Relaxed structures: amorphous Ta36Bi14Te50 oxide

A learned potential made each cell by melting and quenching, and DFT then relaxed it at 0 K.

A cell of the glass, with its volume free (Bi4O68Ta12Te16), relaxed in r2SCAN+rVV10:
100
Lattice="11.4216 0 0 0 11.4216 0 0 0 11.4216" pbc="T T T"
O 10.536 11.195 0.087
O 0.449 4.737 0.279
O 8.032 10.071 0.349
O 2.058 10.283 0.334
Ta 6.557 8.725 0.392
Te 8.573 5.362 0.496
O 9.967 6.653 0.672
O 4.988 9.734 0.657
Ta 1.006 0.319 0.823
O 3.531 5.026 1.006
O 5.436 7.224 1.228
O 0.982 7.441 1.202
Bi 3.016 8.541 1.181
O 9.322 3.938 1.405
O 0.046 2.06 1.692
O 6.472 2.429 1.686
Te 5.55 5.468 1.865
O 2.558 0.933 1.976
O 7.564 8.402 2.028
Te 9.263 9.295 2.045
O 0.324 10.71 2.525
O 5.339 0.124 2.834
O 8.786 10.783 3.03
Te 10.94 3.056 3.184
O 6.97 5.937 3.241
Te 11.294 6.694 3.317
O 2.852 9.877 3.251
Ta 3.529 0.255 3.401
Ta 6.078 1.85 3.443
Te 2.788 4.238 3.387
O 4.391 5.622 3.351
O 1.67 5.749 3.417
O 9.626 8.113 3.644
O 10.159 1.577 4
O 1.236 3.028 4.03
O 0.844 8.172 3.999
O 4.26 1.999 4.097
Ta 0.938 10.148 4.173
O 6.344 3.575 4.279
O 7.333 1.034 4.572
O 1.985 0.344 4.77
Ta 9.104 0.227 4.883
Te 6.602 5.345 5.021
O 10.916 5.984 5.066
O 10.735 10.505 5.081
O 3.272 4.424 5.249
O 8.442 4.748 5.256
Te 5.436 9.283 5.433
O 4.05 7.994 5.521
O 8.154 10.004 5.548
O 4.416 10.927 5.484
O 7.414 7.368 5.626
Te 9 8.357 5.844
O 1.781 9.517 6.006
O 10.748 3.486 6.063
Te 2.171 7.669 6.254
Te 9.849 5.049 6.529
O 9.261 1.054 6.559
Te 2.296 3.82 6.783
Bi 2.606 0.088 6.911
O 0.669 1.132 7.125
Bi 5.804 1.882 7.244
O 3.544 2.417 7.223
O 5.939 9.234 7.228
O 0.309 7.61 7.266
O 6.168 4.016 7.425
O 2.83 5.384 7.621
Ta 10.619 2.101 7.651
O 8.922 3.602 7.805
O 8.542 8.526 7.814
O 2.811 8.092 7.969
O 7.605 6.062 8.312
O 5.24 6.97 8.333
O 4.702 0.279 8.413
Ta 6.849 7.893 8.564
O 0.089 3.407 8.727
Te 11.072 8.478 8.814
Ta 7.451 4.26 8.852
O 6.8 2.234 9.139
O 10.001 1.246 9.246
Ta 3.53 6.737 9.195
O 10.461 6.854 9.528
O 4.364 5.017 9.821
O 6.157 9.508 9.778
Te 4.622 10.671 10.03
O 9.122 4.674 10.22
O 1.988 5.948 10.16
O 0.95 8.354 10.15
Te 8.997 11.371 10.422
O 7.248 7.522 10.453
O 3.768 7.956 10.544
O 6.777 4.1 10.732
O 5.778 0.43 10.899
O 1.252 1.492 10.855
Bi 10.851 3.001 10.871
Te 3.131 4.044 10.863
Ta 0.333 6.537 11.113
Ta 6.368 2.241 11.153
O 4.491 2.685 11.172
O 8.26 1.436 11.308

A cell of the glass, with its volume free (Bi5O67Ta11Te16), relaxed in r2SCAN+rVV10:
99
Lattice="11.3781 0 0 0 11.3781 0 0 0 11.3781" pbc="T T T"
Ta 9.282 9.357 0.004
O 4.319 1.632 0.144
O 6.328 5.564 0.088
Bi 11.064 5.94 0.087
O 8.622 11.23 0.381
O 10.907 10.541 0.469
Ta 10.366 1.005 0.79
O 1.002 7.509 0.952
O 10.734 3.394 1.278
Bi 1.974 10.443 1.31
O 6.557 1.053 1.415
O 0.794 1.19 1.534
O 5.335 3.514 1.669
O 4.179 6.079 1.747
O 3.277 8.623 1.702
O 8.961 8.678 1.699
Ta 1.423 3.112 1.83
O 1.587 5.06 1.894
Te 5.895 5.363 1.956
O 9.398 5.697 1.962
Ta 4.777 1.606 2.111
Ta 2.395 6.915 2.062
O 3.864 11.306 2.231
Te 9.106 3.482 2.327
O 6.822 7.369 2.255
O 9.494 1.521 2.427
O 3.096 2.527 2.418
Bi 5.361 9.132 2.534
Ta 8.726 7.187 2.948
O 1.025 10.015 3.192
O 10.604 7.584 3.508
O 0.848 3.083 3.693
O 1.861 7.272 3.769
O 7.853 5.658 3.95
O 5.397 1.696 3.989
O 9.739 3.711 4.071
O 6.157 10.449 4.08
O 4.684 7.962 4.241
Te 0.249 8.86 4.474
O 10.037 9.999 4.526
Te 0.53 4.949 4.574
O 8.237 7.94 4.729
O 2.445 4.707 4.938
Te 2.29 1.093 5.095
Te 5.777 0.425 5.343
O 5.961 4.522 5.455
Te 6.893 6.271 5.472
O 3.91 11.358 5.589
Te 10.124 2.337 5.701
Te 3.638 8.148 5.838
Te 8.617 9.611 5.808
O 8.305 2.648 6.02
O 1.108 0.159 6.111
O 11.18 3.922 6.105
O 0.512 6.241 6.061
O 2.605 2.403 6.423
Te 3.434 4.359 6.525
O 3.948 6.392 6.477
O 8.029 5.425 6.67
O 5.699 2.199 6.824
O 9.344 11.286 6.802
O 9.834 8.602 6.867
O 5.026 8.857 6.887
Ta 6.851 3.613 6.953
O 10.445 2.169 7.705
O 7.535 8.724 7.684
O 2.068 4.615 7.81
O 1.43 7.561 7.804
Ta 0.461 5.826 7.944
O 2.695 9.636 8.202
Te 10.365 0.089 8.349
O 10.12 6.507 8.274
O 5.967 4.678 8.408
O 8.11 3.487 8.563
Te 3.605 11.226 8.633
Ta 9.025 8.035 8.669
Bi 5.657 8.408 8.998
O 3.841 2.676 9.093
O 11.156 4.196 9.14
O 8.933 0.982 9.224
Bi 1.627 2.46 9.281
O 7.689 6.657 9.294
O 9.899 9.749 9.265
Ta 9.698 2.999 9.54
Te 1.947 8.204 9.523
O 3.641 7.504 9.742
O 4.953 10.393 9.681
O 1.125 6.327 9.814
O 2.312 0.335 9.912
Ta 7.241 4.94 9.859
O 7.734 9.046 10.373
O 11.026 1.791 10.468
O 6.353 3.03 10.512
O 9.012 4.58 10.561
O 10.008 7.699 10.638
Te 4.404 3.353 10.758
Te 7.206 1.041 11.006
O 8.711 2.239 11.339
O 2.007 3.215 11.275

A cell of the glass, with its volume free (Bi4O68Ta12Te16), relaxed in r2SCAN+rVV10:
100
Lattice="11.4408 0 0 0 11.4408 0 0 0 11.4408" pbc="T T T"
O 9.885 7.189 0.004
O 10.791 9.794 0.237
O 6.103 4.687 0.416
Te 4.409 5.885 0.357
Te 6.248 0.676 0.503
O 7.989 9.325 0.497
Te 11.251 8.107 0.918
O 4.784 1.772 1.035
O 2.638 6.654 1.016
Ta 2.933 2.291 1.117
O 3.578 4.306 1.211
O 2.282 0.616 1.579
O 10.102 2.321 1.583
O 7.64 6.944 1.714
Te 8.443 3.322 1.834
Ta 1.695 5.183 1.814
O 5.989 10.845 1.855
O 4.968 6.408 2.145
O 9.084 11.269 2.14
O 11.353 5.899 2.201
Te 2.894 10.166 2.225
O 7.243 2.047 2.319
O 1.683 3.265 2.263
Te 10.702 0.68 2.351
O 10.184 8.251 2.511
O 1.148 9.718 2.649
Bi 7.703 9.651 2.561
Te 6.732 5.911 2.987
O 3.586 8.601 3.438
O 2.449 5.875 3.516
Ta 10.363 6.622 3.727
O 3.336 11.29 3.784
O 9.187 3.508 3.972
O 8.568 6.295 4.06
O 10.522 1.154 4.211
Ta 3.883 6.923 4.203
O 5.986 7.206 4.188
O 4.755 5.061 4.794
O 11.305 5.381 4.751
O 8.451 10.435 4.75
O 10.8 7.969 5.018
Te 11.133 9.83 4.988
O 5.871 2.625 5.238
Te 4.021 3.371 5.208
O 5.766 10.854 5.172
Ta 9.877 2.647 5.385
Te 3.873 10.585 5.517
O 1.428 9.693 5.697
O 0.346 2.868 5.792
O 3.43 7.451 5.912
Ta 7.44 11.279 6.008
O 8.428 1.538 6.073
O 2.509 4.431 6.126
O 3.401 0.785 6.325
Te 7.547 7.406 6.318
Ta 0.718 4.835 6.406
O 9.915 4.258 6.638
O 10.434 10.144 6.71
O 0.951 6.666 6.821
O 7.683 5.615 7.029
Te 6.42 2.828 7.144
Te 0.98 1.103 7.209
O 4.507 3.319 7.164
O 9.195 7.691 7.239
O 6.152 0.957 7.408
O 6.082 7.723 7.423
Bi 2.014 8.359 7.441
O 7.787 10.12 7.413
O 10.648 1.577 7.918
O 4.237 10.221 7.945
Te 9.249 5.259 8.226
Te 4.173 5.696 8.151
O 1.861 2.33 8.294
O 0.484 4.642 8.305
Ta 9.5 9.368 8.341
O 1.362 11.153 8.507
Bi 4.22 0.771 8.732
O 8.42 3.667 8.771
O 3.798 7.423 8.937
O 11.254 8.831 9.026
O 5.654 5.321 9.209
Bi 5.516 8.898 9.202
O 6.045 2.723 9.31
O 2.991 4.82 9.335
O 9.761 10.947 9.302
O 8.222 8.518 9.515
Te 9.978 1.585 9.772
Ta 1.335 3.789 9.797
O 10.973 3.163 10.125
O 8.065 5.797 10.068
Ta 0.482 10.38 10.131
Ta 6.96 4.153 10.228
O 5.223 11.249 10.538
O 11.423 0.76 10.73
O 2.424 2.411 10.797
O 1.996 9.799 10.855
O 6.018 7.521 11.042
Ta 7.921 7.597 11.214
O 8.121 3.063 11.357
O 1.136 4.781 11.379

A cell of the glass, with its volume free (Bi5O67Ta11Te16), relaxed in r2SCAN+rVV10:
99
Lattice="11.4196 0 0 0 11.4196 0 0 0 11.4196" pbc="T T T"
O 3.302 6.925 0.029
O 6.651 3.074 0.06
O 10.441 8.208 0.073
Ta 0.627 11.153 0.066
O 0.673 3.595 0.492
O 2.455 10.113 0.613
O 7.521 0.267 1.018
O 1.967 1.071 1.092
O 10.245 1.676 1.154
Te 5.742 1.692 1.284
Ta 2.345 3.303 1.349
O 5.808 8.33 1.486
Ta 9.237 0.051 1.59
O 5.176 5.585 1.682
O 1.186 7.647 1.719
Te 2.974 6.939 1.833
O 0.118 10.459 1.807
O 4.159 2.774 1.873
O 2.436 5.093 2.028
Ta 10.853 8.431 2.008
O 9.209 9.55 2.101
O 4.539 0.035 2.185
O 9.866 6.823 2.237
Te 2.703 11.064 2.252
O 10.795 4.184 2.666
O 7.691 5.297 2.922
Te 5.904 4.584 3.039
O 1.62 2.728 3.062
Te 6.083 9.033 3.167
O 9.104 0.537 3.45
Ta 9.563 5.444 3.499
Te 11.188 2.645 3.721
O 4.273 9.079 3.753
O 11.135 8.585 3.953
O 6.508 7.405 4.085
O 4.801 5.34 4.376
O 11.384 5.883 4.385
O 9.204 3.673 4.536
O 0.017 0.144 4.744
O 2.194 7.037 4.826
O 9.057 6.654 4.911
Bi 2.697 4.658 4.996
O 2.591 0.654 5.13
Te 4.399 1.328 5.13
Te 9.612 11.137 5.174
O 0.572 3.258 5.337
Te 0.339 7.462 5.342
O 1.773 9.478 5.421
O 6.726 2.11 5.847
Ta 7.393 6.962 5.777
Bi 3.576 8.417 5.808
O 3.879 2.95 5.855
O 9.342 1.331 6.087
O 7.428 4.942 6.073
O 6.697 8.908 6.074
Ta 8.279 3.193 6.184
Ta 1.251 11.177 6.275
O 4.713 0.273 6.646
O 3.526 5.552 6.856
O 10.935 10.461 6.919
O 1.004 5.183 7.047
O 9.954 3.629 7.101
O 8.587 7.735 7.124
O 5.971 6.707 7.194
O 0.807 1.429 7.317
Ta 0.343 3.318 7.397
O 8.145 10.754 7.414
Te 5.528 4.955 7.804
O 2.32 7.692 7.782
O 2.285 10.382 7.763
Bi 6.34 1.059 7.914
Te 7.407 9.033 7.908
O 7.664 2.972 8.137
O 2.364 3.507 8.269
Te 2.366 5.792 8.402
Bi 9.951 11.289 8.746
O 4.882 2.598 8.823
O 4.349 5.691 9.161
O 9.22 9.242 9.208
O 11.32 3.467 9.258
O 6.797 5.023 9.34
Te 2.542 9.315 9.3
Te 3.156 2.197 9.424
O 3.838 10.777 9.641
O 6.623 10.826 9.643
O 0.838 10.09 9.899
O 5.113 8.544 9.966
O 9.003 1.937 10.073
Ta 7.826 3.5 10.079
O 0.368 1.273 10.416
O 7.898 7.181 10.529
Te 5.296 10.283 10.837
Ta 10.649 2.845 10.947
O 3.107 3.326 10.926
O 9.276 4.289 10.961
Bi 5.623 6.663 10.98
Te 8.691 8.77 11.021
O 4.959 1.054 11.154
O 10.083 10.885 11.21

A cell of the glass, with its volume free (Bi4O68Ta12Te16), relaxed in r2SCAN+rVV10:
100
Lattice="11.4968 0 0 0 11.4968 0 0 0 11.4968" pbc="T T T"
Ta 7.713 3.942 0.051
O 9.62 9.163 0.247
O 8.941 2.422 0.419
O 5.783 7.883 0.402
O 0.245 1.205 0.615
O 4.547 1.814 0.621
Bi 6.714 0.725 0.712
Bi 1.325 5.329 0.697
O 2.952 3.985 0.786
Te 4.596 9.326 0.797
O 2.899 11.2 0.901
Ta 4.819 3.788 1.24
O 7.638 5.524 1.303
O 9.785 0.081 1.524
O 6.687 2.957 1.52
O 2.375 6.959 1.695
O 4.961 5.54 2.024
Ta 6.434 6.817 1.997
O 7.695 8.43 2.015
O 5.679 10.363 2.024
O 10.193 7.189 2.055
Te 9.46 8.933 2.175
Ta 11.34 0.543 2.492
O 0.938 10.411 2.635
O 4.685 7.97 2.796
O 1.991 1.207 2.96
O 11.237 2.371 3.08
O 4.66 3.093 3.116
O 0.569 4.933 3.106
Te 2.844 11.033 3.138
Te 3.259 6.834 3.349
O 7.783 10.967 3.456
Bi 10.001 5.516 3.628
O 6.756 6.73 3.822
O 4.85 0.256 4.08
Te 6.14 2.411 4.076
Te 6.108 10.297 4.127
O 10.448 11.273 4.1
Te 1.043 3.236 4.179
O 2.364 8.264 4.193
O 7.077 4.069 4.258
Bi 0.558 9.302 4.775
O 10.845 7.066 4.958
O 2.203 10.87 5.045
O 9.035 9.083 5.124
O 10.929 3.81 5.199
O 4.783 5.201 5.337
Ta 8.851 11.21 5.303
O 9.012 1.648 5.427
O 0.791 1.747 5.539
Ta 6.732 5.58 5.484
O 8.638 6.045 5.525
O 5.214 2.448 5.708
O 6.984 11.095 5.762
Te 9.58 7.67 6.314
Te 10.474 2.401 6.549
O 6.205 7.14 6.703
Te 2.374 0.693 6.751
O 2.716 3.607 6.835
Ta 4.593 4.011 6.822
O 11.203 8.743 6.855
O 6.627 4.42 6.955
O 9.705 11.014 7.011
O 0.916 11.112 7.272
O 9.32 3.709 7.409
O 3.556 10.812 7.59
O 0.184 3.93 7.749
O 3.515 7.691 7.925
O 4.401 5.383 8.131
Ta 11.01 10.252 8.285
O 5.066 2.769 8.397
Te 5.364 7.082 8.385
O 1.645 1.744 8.499
O 5.722 9.107 8.487
Te 6.819 2.18 8.617
O 6.206 0.323 8.664
Te 1.814 3.623 8.703
O 10.245 6.07 8.959
O 9.429 9.221 9.033
Ta 4.782 10.649 9.044
Ta 10.087 4.06 9.169
O 0.753 8.966 9.177
Ta 2.355 8.061 9.377
O 10.062 2.21 9.632
O 8.079 4.071 9.629
O 10.948 11.317 9.819
O 3.623 0.511 9.902
O 0.417 4.018 10.16
O 3.541 9.24 10.159
O 2.094 6.601 10.44
Te 8.169 9.377 10.414
O 6.779 2.141 10.511
O 8.292 7.267 10.5
Te 10.06 6.722 10.721
O 8.453 11.349 10.766
O 5.547 10.527 11.024
Ta 10.085 1.005 11.156
O 5.813 4.434 11.237
O 9.676 4.917 11.265
Te 2.851 1.275 11.396

A cell of the glass, with its volume free (Bi5O67Ta11Te16), relaxed in r2SCAN+rVV10:
99
Lattice="11.5562 0 0 0 11.5562 0 0 0 11.5562" pbc="T T T"
Te 7.863 2.945 0.006
O 10.332 5.164 0.215
O 1.066 7.749 0.233
Te 0.536 0.73 0.318
O 0.84 10.408 0.353
O 7.439 6.557 0.883
O 6.949 11.188 0.909
O 6.402 2.367 1.067
O 1.951 1.661 1.204
Te 8.737 10.71 1.204
Bi 5.251 5.006 1.289
O 3.698 3.459 1.41
O 3.104 9.249 1.618
O 4.452 0.613 1.699
O 1.021 4.351 1.669
Te 1.28 8.945 1.699
O 10.065 3.014 1.774
Te 10.784 4.755 1.967
O 11.206 0.495 2.078
Ta 6.092 0.633 2.436
O 4.226 6.404 2.448
O 8.043 9.415 2.408
Bi 5.055 8.758 2.641
Ta 2.205 3.063 2.722
O 8.535 0.771 2.764
O 1.426 7.094 2.968
O 6.31 4.506 3.085
Ta 10.231 1.619 3.274
O 5.8 10.678 3.444
O 0.567 2.507 3.539
O 6.9 7.239 3.641
Te 8.945 8.274 3.687
O 3.109 1.731 3.85
O 10.38 9.577 3.841
O 2.803 4.501 3.869
Ta 2.859 6.482 3.911
O 6.247 1.828 4.048
O 3.819 8.175 4.316
O 1.299 10.85 4.255
O 9.713 3.146 4.439
Te 6.977 5.572 4.47
O 10.552 0.624 4.898
O 7.948 9.238 4.981
Te 2.115 0.704 5.192
O 10.888 5.331 5.444
Ta 11.102 10.415 5.444
Te 7.396 1.468 5.506
O 5.369 5.701 5.474
O 9.447 7.427 5.635
O 3.611 11.145 5.592
O 2.324 6.578 5.744
O 0.277 8.502 5.928
Bi 4.17 3.431 6.017
Te 10.863 3.55 6.031
O 6.358 0.088 6.198
O 6.657 2.904 6.535
Bi 2.613 8.575 6.452
O 9.707 10.218 6.644
Te 10.935 7.005 6.794
O 6.902 7.478 6.77
O 0.882 11.016 6.792
O 2.231 3.647 6.865
Ta 8.273 8.79 6.861
O 9.208 3.513 6.951
O 4.181 1.597 7.303
Te 4.687 11.377 7.298
Ta 5.58 6.229 7.534
O 4.532 4.707 7.683
O 4.246 7.677 7.73
O 11.444 4.365 8.042
O 7.14 5.116 7.982
O 9.553 7.876 7.98
O 8.081 1.314 8.152
Ta 7.779 3.386 8.247
O 7.371 9.899 8.171
O 1.126 1.707 8.262
O 2.976 10.874 8.405
O 1.561 8.294 8.539
Ta 1.877 3.544 8.721
Te 1.227 11.463 8.776
O 5.757 0.26 9.332
O 2.039 5.464 9.341
O 5.84 6.886 9.426
Te 7.586 11.481 9.354
O 9.158 3.921 9.561
O 3.33 3.095 9.697
Te 4.776 8.464 9.699
O 11.245 6.553 9.754
O 6.799 3.031 9.933
Ta 10.861 4.679 9.871
Ta 1.536 7.15 9.963
O 0.558 3.419 10.368
O 2.079 0.604 10.519
O 3.445 7.539 10.599
Te 7.725 7.608 10.965
O 8.657 1.33 11.131
O 6.079 8.626 11.225
Bi 3.906 1.733 11.378
O 8.757 9.187 11.443
